Relaxed point defects in Ag2MgGeSe4 (Pc)

Each is one defect in a periodic cell, named by the atoms that it adds and removes. Nearby atoms may have rearranged, and its site needn't be the most stable one. Unless it was free, the lattice is the bulk crystal's, which may come from another functional.

Mg in place of one Se atom (Ag12Ge6Mg7Se23, charge +3, atomic moments summing to 0.6 μB), relaxed in r2SCAN+rVV10:
48
Lattice="-6.8618 7.1258 0.0088 -6.9025 0 -8.3183 -6.8212 -7.1258 8.336" pbc="T T T"
Mg -11.149 2.652 -6.972
Se -13.399 2.653 -5.883
Ag -14.199 5.352 -5.946
Ag -10.121 5.96 -4.252
Ag -10.641 -1.357 -4.148
Ge -13.937 1.229 -4.061
Se -5.914 -0.904 -4.03
Ge -7.002 1.21 -3.851
Mg -13.709 -2.237 -2.319
Mg -6.902 -2.339 -2.142
Se -13.22 2.273 -2.051
Se -9.501 -2.173 -2.003
Se -6.051 2.419 -2.014
Ag -17.245 2.523 -1.922
Se -9.571 4.755 -1.924
Mg -6.994 4.794 -1.909
Ag -10.705 2.404 -1.693
Ag -14.842 -3.958 -0.154
Se -12.752 -1.398 -0.057
Se -5.966 -1.201 -0.055
Ge -10.345 -1.264 0.008
Ge -3.629 -1.336 0.004
Ge -17.099 -1.142 -0.033
Se -9.505 0.946 0.034
Se -16.436 1.086 0.136
Ag -6.846 1.286 0.242
Se -5.686 5.481 0.186
Ag -13.795 1.043 0.268
Ag -13.659 -6.428 0.372
Se -2.696 0.839 0.416
Ag -7.054 -2.627 1.798
Se -16.265 -2.483 1.834
Se -9.63 -2.456 1.925
Se -9.716 4.697 1.964
Mg -10.258 2.171 2.141
Mg -10.453 -4.885 2.22
Mg -13.652 -2.27 2.226
Se -13.039 -4.784 2.412
Se -12.854 2.244 2.394
Se -6.261 -0.965 3.892
Ag -10.412 -1.137 4.021
Se -9.305 -5.78 4.343
Se -9.395 1.244 4.327
Ge -13.808 1.276 4.323
Se -13.044 -1.013 4.36
Se -6.123 -4.8 6.3
Se -9.454 -2.271 6.339
Ag -10.23 -4.832 6.644

Mg in place of one Se atom (Ag12Ge6Mg7Se23, charge -1, atomic moments summing to 0.7 μB), loosely relaxed in r2SCAN+rVV10:
48
Lattice="-6.8618 7.1258 0.0088 -6.9025 0 -8.3183 -6.8212 -7.1258 8.336" pbc="T T T"
Ag -13.998 4.881 -6.465
Mg -10.439 2.393 -5.911
Ge -6.946 1.477 -4.47
Ag -10.527 5.99 -4.524
Se -6.272 -0.896 -4.34
Ag -10.438 -1.195 -4.233
Ge -13.858 1.403 -4.209
Se -13.082 -0.837 -4.039
Se -9.328 1.175 -3.999
Mg -6.972 -2.136 -2.257
Se -6.177 2.282 -2.187
Se -13.093 2.489 -2.24
Ag -10.451 2.59 -2.134
Se -9.572 5.051 -2.055
Mg -13.921 -2.096 -1.975
Mg -6.966 4.742 -2.04
Se -9.544 -2.303 -1.935
Ag -17.464 2.401 -1.93
Ag -13.656 0.806 -0.225
Se -16.311 0.871 -0.234
Se -5.94 -1.357 -0.058
Ge -10.415 -1.28 -0.003
Ge -3.579 -1.291 -0.011
Se -9.739 1.003 -0.033
Ge -17.35 -1.35 0.083
Ag -7.084 1.033 0.05
Se -12.749 -1.604 0.266
Se -2.852 0.944 0.371
Mg -8.943 -4.775 1.695
Se -9.725 4.611 1.898
Se -16.055 -2.537 2.005
Se -9.551 -2.297 1.996
Mg -10.645 2.214 1.997
Se -6.115 2.407 2.14
Ag -6.883 -2.309 2.23
Se -13.22 2.183 2.157
Ag -13.571 -3.567 2.31
Se -9.821 -5.63 3.921
Se -12.834 -1.633 4.03
Se -9.331 1.587 4.125
Mg -11.237 -3.535 4.314
Ag -10.351 -0.739 4.251
Ge -14.06 0.991 4.328
Se -6.176 -4.437 5.881
Se -9.57 -2.374 6.277
Ag -10.22 -4.971 6.54
Ag -7.374 -5.773 7.675
Se -12.911 -0.92 8.184

Mg in place of one Se atom (Ag12Ge6Mg7Se23, charge -3, atomic moments summing to 0.6 μB), loosely relaxed in r2SCAN+rVV10:
48
Lattice="-6.8618 7.1258 0.0088 -6.9025 0 -8.3183 -6.8212 -7.1258 8.336" pbc="T T T"
Ag -13.722 4.497 -6.309
Mg -10.276 2.252 -6.076
Ge -13.772 1.171 -4.155
Se -6.257 -1.157 -4.104
Ag -10.509 -1.04 -4.022
Ge -6.915 1.128 -4.041
Ag -10.509 5.987 -4.009
Se -9.297 1.366 -3.764
Mg -6.91 4.905 -2.297
Ag -17.424 2.079 -2.214
Se -12.972 2.248 -2.181
Se -6.102 2.445 -2.204
Mg -13.7 -2.439 -2.143
Mg -7.148 -2.443 -1.972
Se -9.733 -2.512 -1.942
Se -9.414 4.928 -1.879
Mg -8.976 0.446 -1.218
Ag -10.525 2.826 -0.754
Se -6.759 -0.538 -0.389
Se -5.797 5.712 -0.112
Ag -13.921 -6.202 -0.013
Se -12.814 -1.606 0.046
Ge -17.157 -1.311 0.003
Se -16.462 0.961 0.046
Ag -7.747 2.549 0.036
Ge -10.421 -1.276 0.133
Ge -3.837 -1.203 0.135
Ag -13.836 0.801 0.061
Se -2.777 1.092 0.122
Se -12.277 2.57 1.253
Ag -6.847 -2.329 1.51
Se -9.53 -2.642 1.944
Se -16.507 -2.376 2.047
Mg -9.865 2.692 1.964
Se -2.441 -1.997 2.142
Mg -10.48 -4.996 2.172
Se -5.932 2.057 2.172
Se -13.069 -4.995 2.261
Ag -13.895 -2.475 2.284
Ge -13.741 1.482 3.836
Ag -10.364 -1.213 3.995
Se -6.222 -1.14 4.026
Se -9.25 1.235 3.957
Se -12.943 -0.899 4.096
Se -9.359 -5.913 4.209
Se -6.246 -4.903 6.136
Ag -10.274 -4.694 6.323
Se -9.392 -2.219 6.328

Mg in place of one Ag atom (Ag11Ge6Mg7Se24, charge +1), relaxed in r2SCAN+rVV10:
48
Lattice="-6.8618 7.1258 0.0088 -6.9025 0 -8.3183 -6.8212 -7.1258 8.336" pbc="T T T"
Mg -10.413 2.272 -6.361
Ag -13.927 4.819 -6.259
Ag -10.406 -1.04 -4.217
Se -6.179 -0.981 -4.169
Ge -13.787 1.228 -4.183
Se -9.327 1.376 -4.195
Ag -10.403 6.059 -4.23
Ge -6.919 1.266 -4.146
Se -12.977 2.34 -2.196
Se -6.212 2.352 -2.17
Mg -6.942 4.827 -2.153
Mg -13.833 -2.328 -2.132
Mg -6.945 -2.306 -2.135
Mg -10.395 2.312 -2.079
Se -9.522 -2.274 -2.006
Ag -17.347 2.398 -2.038
Se -9.56 4.764 -1.987
Se -12.731 -1.333 -0.066
Se -5.872 -1.34 -0.055
Se -2.699 0.937 -0.051
Se -5.851 5.777 -0.072
Ge -10.382 -1.286 -0.045
Ge -3.518 -1.279 -0.019
Ge -17.215 -1.248 -0.031
Se -16.435 0.995 -0.003
Se -9.609 1.008 -0.013
Ag -13.793 -6.078 0.077
Ag -13.813 1.071 0.084
Ag -6.959 1.074 0.065
Se -16.482 -2.396 1.92
Se -9.627 -2.365 1.923
Se -9.613 4.733 1.939
Mg -10.366 -4.852 2.042
Ag -13.895 -2.322 2.076
Ag -7.041 -2.339 2.072
Mg -10.373 2.275 2.101
Se -12.948 -4.794 2.237
Se -12.938 2.33 2.241
Se -6.074 2.342 2.213
Ag -10.365 -1.029 4.119
Se -9.286 -5.798 4.151
Se -12.992 -0.985 4.153
Se -6.119 -1.004 4.153
Ge -13.782 1.248 4.179
Se -9.24 1.352 4.185
Se -6.178 -4.788 6.144
Ag -10.416 -4.735 6.27
Se -9.5 -2.282 6.327

Mg in place of one Ge atom (Ag12Ge5Mg7Se24, charge -2), relaxed in r2SCAN+rVV10:
48
Lattice="-6.8618 7.1258 0.0088 -6.9025 0 -8.3183 -6.8212 -7.1258 8.336" pbc="T T T"
Mg -10.507 2.259 -6.274
Ag -13.881 4.759 -6.236
Ag -10.389 -0.962 -4.251
Mg -6.941 1.226 -4.168
Se -9.437 1.431 -4.231
Ag -10.418 6.03 -4.215
Se -6.14 -1.148 -4.149
Ge -13.823 1.226 -4.142
Mg -6.907 -2.367 -2.18
Mg -13.824 -2.324 -2.099
Se -13.142 2.272 -2.127
Ag -17.331 2.414 -2.054
Ag -10.536 2.425 -2.135
Se -6.176 2.409 -2.082
Se -9.514 -2.263 -2.009
Se -9.484 4.839 -1.962
Mg -6.896 4.77 -2.046
Se -5.827 -1.388 -0.085
Se -12.693 -1.347 -0.057
Se -9.606 1.008 -0.059
Ag -6.971 1.001 -0.051
Ge -3.465 -1.25 -0.04
Ge -17.218 -1.247 -0.007
Ge -10.339 -1.242 -0.049
Se -16.405 0.988 -0.023
Se -2.713 0.996 -0.007
Se -5.847 5.872 -0.022
Ag -13.818 -5.987 0.114
Ag -13.805 1.013 0.153
Se -16.453 -2.415 1.901
Se -9.564 -2.348 1.917
Se -9.598 4.737 1.935
Mg -10.365 -4.812 1.988
Mg -10.325 2.274 2.018
Se -12.819 -4.758 2.139
Ag -13.857 -2.394 2.087
Ag -6.98 -2.306 2.062
Se -6.176 2.225 2.171
Se -12.899 2.325 2.24
Se -9.285 -5.785 4.117
Ag -10.424 -1.064 4.11
Se -9.299 1.324 4.144
Se -13.042 -1.005 4.19
Se -6.146 -1.02 4.19
Ge -13.79 1.245 4.168
Se -6.178 -4.782 6.125
Ag -10.435 -4.728 6.269
Se -9.482 -2.257 6.332

Ge in place of one Se atom (Ag12Ge7Mg6Se23, charge -2), loosely relaxed in r2SCAN+rVV10:
48
Lattice="-6.8618 7.1258 0.0088 -6.9025 0 -8.3183 -6.8212 -7.1258 8.336" pbc="T T T"
Ag -14.016 5.185 -6.379
Mg -10.801 1.854 -6.246
Se -9.377 3.885 -5.736
Ag -10.38 -0.091 -4.292
Se -6.062 -1.002 -4.17
Ge -14.018 1.301 -4.225
Ge -6.836 1.297 -4.195
Ge -9.106 2.188 -3.96
Ag -10.297 5.694 -3.974
Ag -10.455 -4.434 -2.246
Mg -13.767 -2.365 -2.221
Mg -7 -2.186 -2.151
Se -9.595 -1.955 -2.168
Ag -10.885 1.883 -2.202
Se -5.88 2.304 -2.234
Se -13.381 2.396 -2.203
Mg -7.008 4.618 -2.181
Se -9.558 4.424 -1.702
Se -16.542 1.115 -0.242
Se -5.802 5.676 -0.233
Se -12.754 -1.3 -0.109
Se -5.862 -1.306 -0.051
Ag -6.987 1.113 -0.101
Ge -10.378 -1.211 -0.045
Ge -3.438 -1.223 0.015
Se -9.653 1.056 -0.024
Se -2.742 1.076 -0.032
Ag -13.983 1.041 0.141
Ag -13.854 -6.282 0.207
Ge -17.053 -1.311 0.255
Mg -10.09 -4.879 1.92
Ag -13.72 -2.599 1.935
Se -9.579 -2.344 1.895
Mg -10.352 2.481 2.012
Ag -6.981 -2.28 2.117
Se -12.623 -4.966 2.164
Se -2.858 -2.152 2.19
Se -12.94 2.316 2.23
Se -6.374 2.466 2.163
Se -9.216 -6.082 4.004
Se -13.02 -1.124 4.099
Se -6.084 -0.858 4.143
Se -9.472 1.262 4.057
Ag -10.414 -1.204 4.229
Ge -13.716 1.14 4.162
Ag -10.091 -4.709 6.032
Se -6.171 -4.872 6.141
Se -9.362 -2.245 6.363

Ge in place of one Se atom (Ag12Ge7Mg6Se23, charge -1, atomic moments summing to 0.6 μB), relaxed in r2SCAN+rVV10:
48
Lattice="-6.8618 7.1258 0.0088 -6.9025 0 -8.3183 -6.8212 -7.1258 8.336" pbc="T T T"
Mg -10.865 1.911 -6.37
Ag -14.027 5.209 -6.368
Se -9.345 3.835 -5.581
Ag -10.535 -0.199 -4.283
Se -6.072 -0.997 -4.153
Ge -14.024 1.309 -4.195
Ge -6.741 1.304 -4.194
Ge -9.102 1.883 -4.165
Ag -10.309 5.768 -3.941
Ag -10.748 2.024 -2.266
Ag -10.496 -4.475 -2.176
Mg -13.778 -2.372 -2.189
Mg -7.038 -2.215 -2.152
Se -9.627 -1.991 -2.167
Se -13.293 2.397 -2.201
Se -5.941 2.373 -2.224
Mg -6.959 4.749 -2.139
Se -9.532 4.503 -1.7
Se -16.509 1.069 -0.225
Se -5.723 5.642 -0.162
Se -12.766 -1.279 -0.097
Se -5.874 -1.282 -0.07
Ge -10.395 -1.2 -0.058
Se -2.714 0.988 -0.065
Ag -6.991 1.144 -0.081
Ge -3.491 -1.256 0.025
Se -9.655 1.069 -0.048
Ag -13.95 1.089 0.139
Ag -13.805 -6.322 0.199
Ge -16.964 -1.354 0.247
Mg -10.077 -4.87 1.903
Se -9.585 -2.33 1.875
Ag -13.732 -2.581 1.95
Mg -10.341 2.45 2.024
Se -12.621 -4.952 2.146
Ag -6.99 -2.316 2.072
Se -2.863 -2.143 2.157
Se -12.923 2.324 2.25
Se -6.416 2.489 2.179
Se -9.224 -6.049 4.005
Se -13.014 -1.095 4.098
Se -6.166 -0.88 4.128
Se -9.472 1.294 4.103
Ag -10.402 -1.181 4.184
Ge -13.721 1.161 4.178
Ag -10.129 -4.721 6.057
Se -6.2 -4.878 6.176
Se -9.381 -2.255 6.326

Ge in place of one Ag atom (Ag11Ge7Mg6Se24, charge +3), loosely relaxed in r2SCAN+rVV10:
48
Lattice="-6.8618 7.1258 0.0088 -6.9025 0 -8.3183 -6.8212 -7.1258 8.336" pbc="T T T"
Mg -10.465 2.303 -6.401
Ag -13.918 4.867 -6.285
Ge -13.741 1.14 -4.3
Ag -10.4 6.018 -4.311
Ag -10.383 -1.036 -4.184
Se -6.192 -0.984 -4.156
Ge -6.833 1.282 -4.058
Se -9.39 1.417 -4.054
Mg -13.858 -2.345 -2.174
Se -12.81 2.255 -2.187
Mg -6.883 -2.319 -2.11
Ge -10.371 2.348 -2.057
Ag -17.385 2.369 -2.05
Se -6.125 2.388 -2.126
Mg -6.898 4.832 -2.141
Se -9.473 -2.327 -2.048
Se -9.647 4.701 -2.002
Ge -10.421 -1.36 -0.131
Se -12.749 -1.331 -0.121
Se -9.623 1.081 -0.109
Se -5.841 5.817 -0.068
Se -5.943 -1.336 0.006
Ge -17.204 -1.226 -0.044
Se -2.691 0.885 -0.04
Se -16.432 1.028 0.006
Ag -6.961 1.102 0.005
Ag -13.787 -6.047 0.087
Ge -3.604 -1.287 0.061
Ag -13.835 1.061 0.113
Se -16.44 -2.412 1.877
Se -9.68 -2.28 1.915
Se -9.603 4.749 1.975
Mg -10.389 -4.827 2.065
Ag -7.12 -2.439 2.077
Ag -13.855 -2.295 2.054
Mg -10.386 2.32 2.148
Se -6.111 2.374 2.165
Se -13.011 -4.788 2.275
Se -12.941 2.297 2.257
Se -6.089 -1.069 4.087
Se -9.317 -5.845 4.173
Se -13.012 -0.993 4.154
Ag -10.398 -0.967 4.15
Ge -13.806 1.23 4.197
Se -9.171 1.366 4.203
Se -6.198 -4.795 6.15
Ag -10.307 -4.705 6.309
Se -9.509 -2.243 6.3

Ge in place of one Ag atom (Ag11Ge7Mg6Se24, charge +1), relaxed in r2SCAN+rVV10:
48
Lattice="-6.8618 7.1258 0.0088 -6.9025 0 -8.3183 -6.8212 -7.1258 8.336" pbc="T T T"
Mg -10.317 2.22 -6.281
Ag -13.969 4.855 -6.158
Se -12.893 2.403 -6.064
Ag -10.396 -1.016 -4.178
Ge -13.802 1.282 -4.18
Ag -10.42 6.034 -4.218
Se -6.171 -1.014 -4.071
Se -9.288 1.368 -4.108
Ge -6.934 1.219 -3.955
Mg -13.888 -2.233 -2.198
Se -13.114 2.304 -2.15
Mg -6.971 4.82 -2.221
Ag -17.363 2.402 -2.09
Se -9.519 -2.296 -1.996
Mg -6.939 -2.348 -2.038
Ag -10.536 2.339 -2.019
Se -6.142 2.386 -2.042
Se -9.529 4.78 -2.01
Se -12.731 -1.462 -0.073
Se -5.769 -1.209 -0.072
Se -5.965 5.829 -0.052
Ge -13.531 -5.908 -0.02
Ge -10.364 -1.287 -0.044
Ge -3.417 -1.333 -0.035
Ge -17.26 -1.233 -0.032
Ag -13.912 0.889 -0.03
Se -2.447 0.912 0.011
Se -16.546 1.016 -0.01
Se -9.583 0.952 -0.009
Ag -6.981 1.137 0.187
Se -16.538 -2.394 1.907
Se -9.57 -2.391 1.906
Ag -6.956 -2.301 2.003
Mg -10.417 2.227 2.018
Se -13.005 2.289 2.023
Se -9.636 4.701 1.967
Mg -10.362 -4.821 2.084
Ag -13.948 -2.399 2.051
Se -12.938 -4.843 2.417
Ag -10.353 -1.015 4.036
Ge -13.811 1.229 3.973
Se -9.303 -5.828 4.149
Se -12.985 -0.991 4.08
Se -6.125 -0.957 4.112
Se -9.264 1.368 4.126
Se -6.176 -4.7 5.862
Se -9.577 -2.264 6.317
Ag -10.33 -4.792 6.353

Ge in place of one Ag atom (Ag11Ge7Mg6Se24, charge +2, atomic moments summing to 0.7 μB), relaxed in r2SCAN+rVV10:
48
Lattice="-6.8618 7.1258 0.0088 -6.9025 0 -8.3183 -6.8212 -7.1258 8.336" pbc="T T T"
Mg -10.476 2.32 -6.344
Ag -13.938 4.864 -6.269
Ge -13.787 1.171 -4.258
Ag -10.419 6.077 -4.327
Ag -10.401 -1.056 -4.175
Se -6.195 -0.977 -4.161
Ge -6.885 1.28 -4.1
Se -9.364 1.378 -4.125
Mg -13.84 -2.338 -2.175
Se -12.932 2.278 -2.224
Se -6.173 2.381 -2.152
Mg -6.908 -2.326 -2.128
Mg -6.908 4.847 -2.143
Se -9.487 -2.323 -2.015
Ag -17.378 2.375 -2.035
Ge -10.35 2.379 -2.03
Se -9.57 4.885 -2.024
Ge -10.384 -1.361 -0.063
Se -12.724 -1.344 -0.116
Se -5.837 5.796 -0.063
Se -5.896 -1.349 -0.035
Ge -17.202 -1.233 -0.042
Ge -3.552 -1.249 0.025
Se -2.697 0.948 0.012
Se -16.424 1.012 0.003
Se -9.572 0.962 0
Ag -6.932 1.079 0.021
Ag -13.785 -6.066 0.08
Ag -13.815 1.049 0.093
Se -16.447 -2.395 1.895
Se -9.661 -2.374 1.945
Se -9.618 4.739 1.949
Ag -13.858 -2.306 2.035
Mg -10.387 -4.874 2.065
Ag -7.088 -2.41 2.051
Mg -10.38 2.287 2.115
Se -12.937 2.302 2.238
Se -6.124 2.368 2.182
Se -12.985 -4.794 2.255
Se -13.01 -0.996 4.139
Ag -10.396 -1.001 4.126
Se -6.111 -1.044 4.091
Se -9.301 -5.802 4.186
Ge -13.793 1.235 4.18
Se -9.23 1.35 4.192
Se -6.194 -4.797 6.141
Ag -10.352 -4.713 6.33
Se -9.502 -2.255 6.307

Ge in place of one Mg atom (Ag12Ge7Mg5Se24, charge +2), relaxed in r2SCAN+rVV10:
48
Lattice="-6.8618 7.1258 0.0088 -6.9025 0 -8.3183 -6.8212 -7.1258 8.336" pbc="T T T"
Mg -10.429 2.239 -6.322
Ag -13.96 4.786 -6.212
Ag -10.385 -0.952 -4.239
Se -6.138 -1.012 -4.159
Ge -13.814 1.228 -4.15
Se -9.229 1.415 -4.209
Ag -10.382 6.088 -4.178
Ge -6.886 1.209 -4.068
Mg -13.8 -2.326 -2.168
Se -13.054 2.319 -2.182
Mg -6.942 -2.337 -2.121
Ag -17.389 2.396 -2.135
Se -6.181 2.368 -2.146
Mg -6.974 4.83 -2.116
Se -9.545 -2.306 -2.047
Ag -10.442 2.34 -2.046
Se -9.541 4.823 -1.993
Se -12.752 -1.332 -0.082
Ge -10.406 -1.285 -0.123
Se -5.852 -1.327 -0.067
Se -2.691 1.001 -0.071
Ge -3.492 -1.255 -0.049
Se -9.555 0.913 0.016
Ag -13.837 1.096 0.038
Se -5.871 5.775 -0.014
Ag -13.803 -6.081 0.127
Ge -17.259 -1.294 0.078
Se -16.499 1.1 0.066
Ag -6.934 1.061 0.091
Se -9.632 -2.505 1.921
Se -9.628 4.768 1.934
Ge -10.341 -4.848 2.04
Se -16.452 -2.401 1.998
Ag -13.868 -2.362 2.026
Mg -10.314 2.282 2.042
Ag -7.009 -2.338 2.066
Se -12.781 -4.815 2.231
Se -12.908 2.335 2.174
Se -6.089 2.333 2.239
Se -9.337 -5.704 4.072
Ag -10.425 -1.097 4.111
Se -13.053 -1.004 4.138
Se -6.113 -1.003 4.127
Ge -13.711 1.265 4.096
Se -9.286 1.269 4.152
Se -6.245 -4.827 6.127
Ag -10.406 -4.643 6.273
Se -9.475 -2.169 6.398

One Ag vacancy (Ag23Ge12Mg12Se48, charge -1), relaxed in r2SCAN+rVV10:
95
Lattice="-6.9025 7.1258 -8.3183 -6.9025 -7.1258 -8.3183 -13.683 7.1258 8.3448" pbc="T T T"
Se -13.121 -0.929 -12.516
Ge -13.932 1.308 -12.498
Ag -10.484 -1.024 -12.442
Se -16.257 1.575 -12.279
Se -19.686 2.404 -10.684
Se -13.072 2.406 -10.565
Mg -20.685 4.762 -10.474
Mg -13.973 4.824 -10.482
Ag -10.49 2.296 -10.378
Se -9.61 -2.329 -10.289
Se -9.565 4.797 -10.272
Se -16.51 4.509 -10.175
Se -16.641 1.025 -8.573
Se -12.812 -1.252 -8.379
Ag -14.037 1.13 -8.373
Se -12.794 5.726 -8.388
Se -19.646 5.795 -8.382
Ge -17.266 5.801 -8.357
Ag -6.972 -6.081 -8.307
Ge -10.441 -1.26 -8.333
Se -9.586 0.955 -8.316
Ag -6.937 1.042 -8.283
Ge -24.098 5.848 -8.319
Ge -10.427 5.842 -8.323
Se -9.728 -2.387 -6.361
Mg -17.238 2.231 -6.41
Mg -10.441 2.275 -6.292
Se -16.584 4.74 -6.333
Se -23.385 4.757 -6.33
Se -9.736 4.769 -6.312
Ag -7.141 4.817 -6.253
Mg -10.407 -4.892 -6.187
Ag -13.889 -2.321 -6.226
Ag -7.136 -2.272 -6.23
Se -19.842 2.29 -6.167
Se -13.021 2.301 -6.171
Ag -20.763 4.766 -6.249
Ag -13.984 4.784 -6.231
Se -6.169 -4.766 -6.14
Se -6.12 2.353 -6.125
Se -16.191 1.332 -4.254
Se -12.976 -0.959 -4.156
Se -6.165 -0.952 -4.158
Ge -20.664 1.272 -4.194
Ge -13.817 1.252 -4.197
Se -9.337 1.258 -4.223
Ge -6.965 1.276 -4.18
Se -19.86 6.161 -4.175
Se -13.016 6.182 -4.213
Ge -20.664 8.386 -4.185
Ge -13.788 8.43 -4.185
Se -23.035 8.484 -4.21
Se -16.164 8.543 -4.195
Ag -17.187 -1.108 -4.122
Ag -3.516 -1.037 -4.12
Ag -17.189 6.12 -4.102
Ag -10.35 6.29 -4.12
Ag -10.29 -1.213 -3.943
Se -19.961 2.39 -2.209
Se -13.109 2.405 -2.237
Se -6.244 2.406 -2.217
Mg -13.802 4.895 -2.158
Se -19.967 9.503 -2.2
Ag -17.365 2.291 -2.112
Ag -10.509 2.321 -2.12
Mg -20.709 4.868 -2.142
Mg -7.005 4.884 -2.145
Mg -20.674 11.992 -2.136
Ag -3.643 2.288 -2.01
Se -16.385 4.777 -1.951
Se -9.578 4.8 -2.005
Ag -17.378 9.393 -2.004
Se -16.375 11.871 -1.937
Ag -13.654 8.289 -0.228
Se -9.572 0.916 -0.072
Se -2.719 0.946 0.044
Se -16.424 0.962 -0.022
Ag -6.931 1.008 -0.002
Ag -13.762 1.09 0.015
Se -19.576 5.76 -0.032
Se -12.747 5.783 -0.024
Ge -17.2 5.854 -0.004
Ge -10.367 5.899 -0.044
Se -16.345 8.065 0.013
Se -19.573 12.892 -0.024
Se -9.608 4.753 1.91
Mg -17.279 2.262 2.014
Mg -10.33 2.266 1.967
Se -16.515 4.734 1.983
Mg -17.217 9.4 2.023
Se -6.093 2.316 2.133
Ag -13.917 4.796 2.106
Se -12.915 2.341 2.199
Se -12.953 6.169 4.151
Se -16.137 8.499 4.15
